Relaxed structures from a DFT study of AlH(EtCp) adsorbed on Al-terminated RuAl(100)

They can include metastable forms and reference structures, such as a clean host or a free molecule. Learned potentials proposed many of the starting structures, and made any amorphous part.

A slab (Al49C7H10Ru36), relaxed in rev-vdW-DF2 with the first 48 atoms held:
102
Lattice="10.7907 0 0 -4.1503 9.9606 0 0 0 27.5" pbc="T T F"
Al 0 0 6
Al 4.15 0.83 6
Al 8.3 1.66 6
Al 1.66 2.49 6
Al 5.81 3.32 6
Al -0.83 4.15 6
Al 3.32 4.98 6
Al 7.471 5.81 6
Al 0.83 6.64 6
Al 4.98 7.471 6
Al -1.66 8.3 6
Al 2.49 9.131 6
Ru 2.075 0.415 7.496
Ru 6.225 1.245 7.496
Ru -0.415 2.075 7.496
Ru 3.735 2.905 7.496
Ru 7.886 3.735 7.496
Ru 1.245 4.565 7.496
Ru 5.395 5.395 7.496
Ru -1.245 6.225 7.496
Ru 2.905 7.056 7.496
Ru 7.055 7.886 7.496
Ru 0.415 8.716 7.496
Ru 4.565 9.546 7.496
Al 0 0 8.993
Al 4.15 0.83 8.993
Al 8.3 1.66 8.993
Al 1.66 2.49 8.993
Al 5.81 3.32 8.993
Al -0.83 4.15 8.993
Al 3.32 4.98 8.993
Al 7.471 5.81 8.993
Al 0.83 6.64 8.993
Al 4.98 7.471 8.993
Al -1.66 8.3 8.993
Al 2.49 9.131 8.993
Ru 2.075 0.415 10.489
Ru 6.225 1.245 10.489
Ru -0.415 2.075 10.489
Ru 3.735 2.905 10.489
Ru 7.886 3.735 10.489
Ru 1.245 4.565 10.489
Ru 5.395 5.395 10.489
Ru -1.245 6.225 10.489
Ru 2.905 7.056 10.489
Ru 7.055 7.886 10.489
Ru 0.415 8.716 10.489
Ru 4.565 9.546 10.489
Al -1.675 8.296 11.948
Al 10.767 0.002 11.991
Al 4.171 0.837 11.951
Al 8.31 1.636 12.003
Al 1.651 2.49 11.958
Al 5.81 3.312 11.956
Al -0.83 4.147 11.957
Al 3.322 4.979 11.955
Al 7.469 5.817 11.952
Al 0.834 6.639 11.954
Al 4.972 7.492 11.988
Al 2.512 9.135 11.989
Ru 2.107 0.421 13.49
Ru 6.258 1.24 13.526
Ru -0.435 2.066 13.536
Ru 3.733 2.9 13.521
Ru 7.883 3.755 13.501
Ru 1.244 4.564 13.501
Ru 5.395 5.384 13.506
Ru -1.244 6.232 13.513
Ru 2.915 7.061 13.515
Ru 7.032 7.891 13.51
Ru 0.385 8.709 13.493
Ru 4.567 9.545 14.033
Al 0.178 0.032 14.828
Al 4.179 0.84 14.769
Al 1.648 2.497 14.774
Al 5.801 3.316 14.771
Al -0.82 4.163 14.774
Al 3.307 4.977 14.77
Al 7.478 5.821 14.768
Al 0.837 6.631 14.774
Al -1.683 8.289 14.774
Al 2.321 9.084 14.825
Al 5.004 7.317 14.878
Al 8.256 1.886 14.955
Al 4.519 9.804 16.447
H 8.316 1.565 16.702
H 5.026 6.258 17.42
H 5.512 0.249 17.569
C 4.884 7.289 17.742
H 6.973 8.075 17.816
H 2.665 7.426 17.939
C 3.641 7.897 18.048
C 5.909 8.226 17.99
C 5.307 9.438 18.429
C 3.868 9.227 18.491
C 5.591 0.046 18.651
H 9.975 0.362 18.8
H 1.062 8.989 18.83
H 7.365 1.246 18.967
C 7.032 0.207 19.132
H 4.924 0.748 19.172
H 7.073 0.047 20.225

A slab (Al49C7H10Ru36), relaxed in rev-vdW-DF2 with the first 48 atoms held:
102
Lattice="10.7907 0 0 -4.1503 9.9606 0 0 0 27.5" pbc="T T F"
Al 0 0 6
Al 4.15 0.83 6
Al 8.3 1.66 6
Al 1.66 2.49 6
Al 5.81 3.32 6
Al -0.83 4.15 6
Al 3.32 4.98 6
Al 7.471 5.81 6
Al 0.83 6.64 6
Al 4.98 7.471 6
Al -1.66 8.3 6
Al 2.49 9.131 6
Ru 2.075 0.415 7.496
Ru 6.225 1.245 7.496
Ru -0.415 2.075 7.496
Ru 3.735 2.905 7.496
Ru 7.886 3.735 7.496
Ru 1.245 4.565 7.496
Ru 5.395 5.395 7.496
Ru -1.245 6.225 7.496
Ru 2.905 7.056 7.496
Ru 7.055 7.886 7.496
Ru 0.415 8.716 7.496
Ru 4.565 9.546 7.496
Al 0 0 8.993
Al 4.15 0.83 8.993
Al 8.3 1.66 8.993
Al 1.66 2.49 8.993
Al 5.81 3.32 8.993
Al -0.83 4.15 8.993
Al 3.32 4.98 8.993
Al 7.471 5.81 8.993
Al 0.83 6.64 8.993
Al 4.98 7.471 8.993
Al -1.66 8.3 8.993
Al 2.49 9.131 8.993
Ru 2.075 0.415 10.489
Ru 6.225 1.245 10.489
Ru -0.415 2.075 10.489
Ru 3.735 2.905 10.489
Ru 7.886 3.735 10.489
Ru 1.245 4.565 10.489
Ru 5.395 5.395 10.489
Ru -1.245 6.225 10.489
Ru 2.905 7.056 10.489
Ru 7.055 7.886 10.489
Ru 0.415 8.716 10.489
Ru 4.565 9.546 10.489
Al 8.284 1.655 11.948
Al 4.141 0.853 11.99
Al 1.683 2.495 11.99
Al 5.787 3.321 11.991
Al -0.809 4.158 11.953
Al 3.328 4.955 12.003
Al 7.463 5.81 11.957
Al 0.829 6.631 11.957
Al 4.98 7.468 11.956
Al -1.658 8.299 11.954
Al 2.488 9.138 11.952
Al -4.146 9.959 11.953
Ru 2.084 0.42 13.516
Ru 6.199 1.25 13.515
Ru -0.443 2.069 13.491
Ru 7.917 3.742 13.49
Ru 1.278 4.559 13.531
Ru 5.376 5.387 13.532
Ru -1.247 6.219 13.522
Ru 2.903 7.074 13.5
Ru 7.055 7.882 13.498
Ru 0.413 8.705 13.505
Ru 4.565 9.552 13.514
Ru 3.735 2.904 14.035
Al 8.28 1.651 14.763
Al 1.49 2.443 14.828
Al 5.985 3.357 14.828
Al -0.802 4.159 14.776
Al 7.459 5.816 14.773
Al 0.82 6.639 14.771
Al 4.991 7.484 14.774
Al -1.674 8.296 14.769
Al 2.495 9.136 14.765
Al -4.144 9.948 14.769
Al 4.171 0.673 14.89
Al 3.283 5.209 14.953
Al 3.675 3.177 16.447
H 3.353 4.891 16.71
H 6.837 0.896 17.293
H 0.153 9.474 17.528
H 1.83 0.551 17.687
C 4.059 0.543 17.79
H 7.126 3.378 17.771
C 2.756 1.074 17.917
C 6.486 1.343 18.244
C 5.002 1.536 18.163
C 2.858 2.426 18.323
C 7.29 2.606 18.543
C 4.277 2.721 18.475
H 8.367 2.385 18.561
H 2.04 3.08 18.622
H 4.685 3.627 18.918
H 6.693 0.581 19.017
H 7.018 3.039 19.518

A slab (Al49C7H10Ru36), relaxed in rev-vdW-DF2 with the first 48 atoms held:
102
Lattice="10.7907 0 0 -4.1503 9.9606 0 0 0 27.5" pbc="T T F"
Al 0 0 6
Al 4.15 0.83 6
Al 8.3 1.66 6
Al 1.66 2.49 6
Al 5.81 3.32 6
Al -0.83 4.15 6
Al 3.32 4.98 6
Al 7.471 5.81 6
Al 0.83 6.64 6
Al 4.98 7.471 6
Al -1.66 8.3 6
Al 2.49 9.131 6
Ru 2.075 0.415 7.496
Ru 6.225 1.245 7.496
Ru -0.415 2.075 7.496
Ru 3.735 2.905 7.496
Ru 7.886 3.735 7.496
Ru 1.245 4.565 7.496
Ru 5.395 5.395 7.496
Ru -1.245 6.225 7.496
Ru 2.905 7.056 7.496
Ru 7.055 7.886 7.496
Ru 0.415 8.716 7.496
Ru 4.565 9.546 7.496
Al 0 0 8.993
Al 4.15 0.83 8.993
Al 8.3 1.66 8.993
Al 1.66 2.49 8.993
Al 5.81 3.32 8.993
Al -0.83 4.15 8.993
Al 3.32 4.98 8.993
Al 7.471 5.81 8.993
Al 0.83 6.64 8.993
Al 4.98 7.471 8.993
Al -1.66 8.3 8.993
Al 2.49 9.131 8.993
Ru 2.075 0.415 10.489
Ru 6.225 1.245 10.489
Ru -0.415 2.075 10.489
Ru 3.735 2.905 10.489
Ru 7.886 3.735 10.489
Ru 1.245 4.565 10.489
Ru 5.395 5.395 10.489
Ru -1.245 6.225 10.489
Ru 2.905 7.056 10.489
Ru 7.055 7.886 10.489
Ru 0.415 8.716 10.489
Ru 4.565 9.546 10.489
Al 10.78 0.017 11.964
Al 4.149 0.836 11.96
Al 8.301 1.688 12.011
Al 1.655 2.485 11.968
Al 5.842 3.33 12.013
Al -0.861 4.14 12.004
Al 3.334 4.979 11.96
Al 7.472 5.782 11.995
Al 0.826 6.638 11.956
Al 4.98 7.463 11.97
Al -1.662 8.293 11.958
Al 2.498 9.136 11.962
Ru 2.073 0.404 13.514
Ru 6.227 1.258 13.498
Ru -0.43 2.082 13.543
Ru 3.744 2.903 13.516
Ru 1.266 4.57 13.488
Ru 5.395 5.369 13.539
Ru -1.242 6.218 13.523
Ru 2.905 7.055 13.509
Ru 7.05 7.908 13.493
Ru 0.408 8.711 13.489
Ru 4.563 9.548 13.54
Ru 7.891 3.739 13.77
Al -0.002 0.021 14.791
Al 4.16 0.821 14.765
Al 1.669 2.485 14.767
Al 3.322 4.976 14.788
Al 7.436 5.919 14.817
Al 0.834 6.645 14.776
Al 4.979 7.455 14.779
Al -1.657 8.289 14.783
Al 2.465 9.138 14.757
Al -0.662 4.175 14.895
Al 8.27 1.565 14.963
Al 5.716 3.249 15.041
Al 8.084 3.779 16.354
H -1.002 4.089 16.627
H 7.12 0.883 17.01
C 6.171 2.939 17.054
C 7.369 1.937 17.204
H 9.888 0.432 17.532
H 5.263 2.539 17.56
C 6.785 4.117 17.855
H 6.175 5 18.052
H -0.084 1.857 18.215
C 10.145 0.946 18.475
C 7.953 2.22 18.555
C 7.6 3.487 18.919
H 0.016 0.28 19.049
C 8.876 1.288 19.272
H 8.343 0.345 19.499
H 7.981 4.013 19.797
H 9.157 1.73 20.241

A slab (Al49C7H10Ru36), relaxed in rev-vdW-DF2 with the first 48 atoms held:
102
Lattice="10.7907 0 0 -4.1503 9.9606 0 0 0 27.5" pbc="T T F"
Al 0 0 6
Al 4.15 0.83 6
Al 8.3 1.66 6
Al 1.66 2.49 6
Al 5.81 3.32 6
Al -0.83 4.15 6
Al 3.32 4.98 6
Al 7.471 5.81 6
Al 0.83 6.64 6
Al 4.98 7.471 6
Al -1.66 8.3 6
Al 2.49 9.131 6
Ru 2.075 0.415 7.496
Ru 6.225 1.245 7.496
Ru -0.415 2.075 7.496
Ru 3.735 2.905 7.496
Ru 7.886 3.735 7.496
Ru 1.245 4.565 7.496
Ru 5.395 5.395 7.496
Ru -1.245 6.225 7.496
Ru 2.905 7.056 7.496
Ru 7.055 7.886 7.496
Ru 0.415 8.716 7.496
Ru 4.565 9.546 7.496
Al 0 0 8.993
Al 4.15 0.83 8.993
Al 8.3 1.66 8.993
Al 1.66 2.49 8.993
Al 5.81 3.32 8.993
Al -0.83 4.15 8.993
Al 3.32 4.98 8.993
Al 7.471 5.81 8.993
Al 0.83 6.64 8.993
Al 4.98 7.471 8.993
Al -1.66 8.3 8.993
Al 2.49 9.131 8.993
Ru 2.075 0.415 10.489
Ru 6.225 1.245 10.489
Ru -0.415 2.075 10.489
Ru 3.735 2.905 10.489
Ru 7.886 3.735 10.489
Ru 1.245 4.565 10.489
Ru 5.395 5.395 10.489
Ru -1.245 6.225 10.489
Ru 2.905 7.056 10.489
Ru 7.055 7.886 10.489
Ru 0.415 8.716 10.489
Ru 4.565 9.546 10.489
Al 1.661 2.475 11.948
Al 0.006 0.001 11.952
Al 4.161 0.809 11.991
Al 8.297 1.659 11.957
Al 5.814 3.312 11.958
Al -0.833 4.154 11.954
Al 3.318 5.003 11.951
Al 7.468 5.812 11.955
Al 0.826 6.663 11.989
Al 4.973 7.467 11.956
Al -1.637 8.301 11.988
Al 2.464 9.13 12.003
Ru 2.088 0.397 13.508
Ru 6.224 1.224 13.537
Ru -0.41 2.079 13.513
Ru 3.728 2.938 13.489
Ru 7.884 3.735 13.501
Ru 1.25 4.536 13.493
Ru 5.391 5.392 13.521
Ru -1.245 6.237 13.516
Ru 2.887 7.084 13.526
Ru 7.045 7.881 13.506
Ru 4.584 9.552 13.501
Ru 0.413 8.717 14.033
Al 0.006 0.011 14.767
Al 4.11 1.008 14.826
Al 8.309 1.675 14.774
Al 1.658 2.464 14.774
Al 5.82 3.312 14.774
Al -0.842 4.154 14.774
Al 3.317 5.011 14.77
Al 7.472 5.798 14.771
Al 0.852 6.468 14.826
Al 4.98 7.461 14.771
Al -1.812 8.265 14.879
Al 2.715 9.176 14.956
Al 0.667 8.78 16.447
H 2.392 9.107 16.705
H -2.822 7.914 17.408
H 2.301 6.125 17.582
C -1.816 8.184 17.731
H 2.255 0.454 17.78
H -0.837 6.19 17.957
C -1.348 9.493 17.968
C -0.779 7.273 18.053
C 0 9.409 18.415
C 0.359 8.001 18.496
C 2.045 6.087 18.654
H 4.765 0.271 18.779
H 1.259 5.33 18.785
H 2.42 8.186 19.031
H 2.936 5.743 19.199
C 1.599 7.46 19.157
H 1.406 7.407 20.244

A slab (Al49C7H10Ru36), relaxed in rev-vdW-DF2 with the first 48 atoms held:
102
Lattice="10.7907 0 0 -4.1503 9.9606 0 0 0 27.5" pbc="T T F"
Al 0 0 6
Al 4.15 0.83 6
Al 8.3 1.66 6
Al 1.66 2.49 6
Al 5.81 3.32 6
Al -0.83 4.15 6
Al 3.32 4.98 6
Al 7.471 5.81 6
Al 0.83 6.64 6
Al 4.98 7.471 6
Al -1.66 8.3 6
Al 2.49 9.131 6
Ru 2.075 0.415 7.496
Ru 6.225 1.245 7.496
Ru -0.415 2.075 7.496
Ru 3.735 2.905 7.496
Ru 7.886 3.735 7.496
Ru 1.245 4.565 7.496
Ru 5.395 5.395 7.496
Ru -1.245 6.225 7.496
Ru 2.905 7.056 7.496
Ru 7.055 7.886 7.496
Ru 0.415 8.716 7.496
Ru 4.565 9.546 7.496
Al 0 0 8.993
Al 4.15 0.83 8.993
Al 8.3 1.66 8.993
Al 1.66 2.49 8.993
Al 5.81 3.32 8.993
Al -0.83 4.15 8.993
Al 3.32 4.98 8.993
Al 7.471 5.81 8.993
Al 0.83 6.64 8.993
Al 4.98 7.471 8.993
Al -1.66 8.3 8.993
Al 2.49 9.131 8.993
Ru 2.075 0.415 10.489
Ru 6.225 1.245 10.489
Ru -0.415 2.075 10.489
Ru 3.735 2.905 10.489
Ru 7.886 3.735 10.489
Ru 1.245 4.565 10.489
Ru 5.395 5.395 10.489
Ru -1.245 6.225 10.489
Ru 2.905 7.056 10.489
Ru 7.055 7.886 10.489
Ru 0.415 8.716 10.489
Ru 4.565 9.546 10.489
Al 3.322 4.965 11.949
Al 4.174 0.831 11.986
Al 8.275 1.659 12.003
Al 1.666 2.492 11.953
Al 5.82 3.3 11.991
Al -0.832 4.149 11.956
Al 7.473 5.803 11.957
Al 0.828 6.642 11.953
Al 4.979 7.492 11.953
Al -1.663 8.301 11.954
Al 2.487 9.153 11.989
Al 6.633 9.956 11.956
Ru 2.064 0.41 13.504
Ru -0.395 2.08 13.502
Ru 3.75 2.886 13.511
Ru 7.886 3.716 13.532
Ru 1.252 4.569 13.516
Ru 5.389 5.428 13.492
Ru -1.247 6.224 13.498
Ru 2.911 7.026 13.495
Ru 7.052 7.881 13.525
Ru 0.416 8.724 13.511
Ru 4.549 9.573 13.526
Ru 6.226 1.247 14.02
Al 1.669 2.499 14.77
Al 5.775 3.496 14.829
Al -0.822 4.164 14.773
Al 3.32 4.953 14.776
Al 7.482 5.801 14.774
Al 0.816 6.644 14.772
Al 4.976 7.502 14.777
Al -1.656 8.286 14.769
Al 2.513 8.96 14.825
Al 6.64 9.951 14.771
Al 4.003 0.79 14.865
Al 8.522 1.71 14.951
Al 6.47 1.298 16.443
H 8.209 1.648 16.675
H 3.172 0.298 17.438
C 4.177 0.572 17.758
H 1.067 8.553 17.85
H 4.051 2.795 17.949
C 1.096 9.632 18.002
C 4.623 1.875 18.062
H 4.059 9.286 18.114
C 6.372 0.397 18.475
C 5.981 1.793 18.491
H 8.909 1.605 18.938
H 6.585 2.616 18.869
C 3.527 9.766 18.957
C 8.61 0.807 19.634
H 3.287 8.95 19.66
H 9.526 0.307 19.979
H 8.13 1.273 20.507
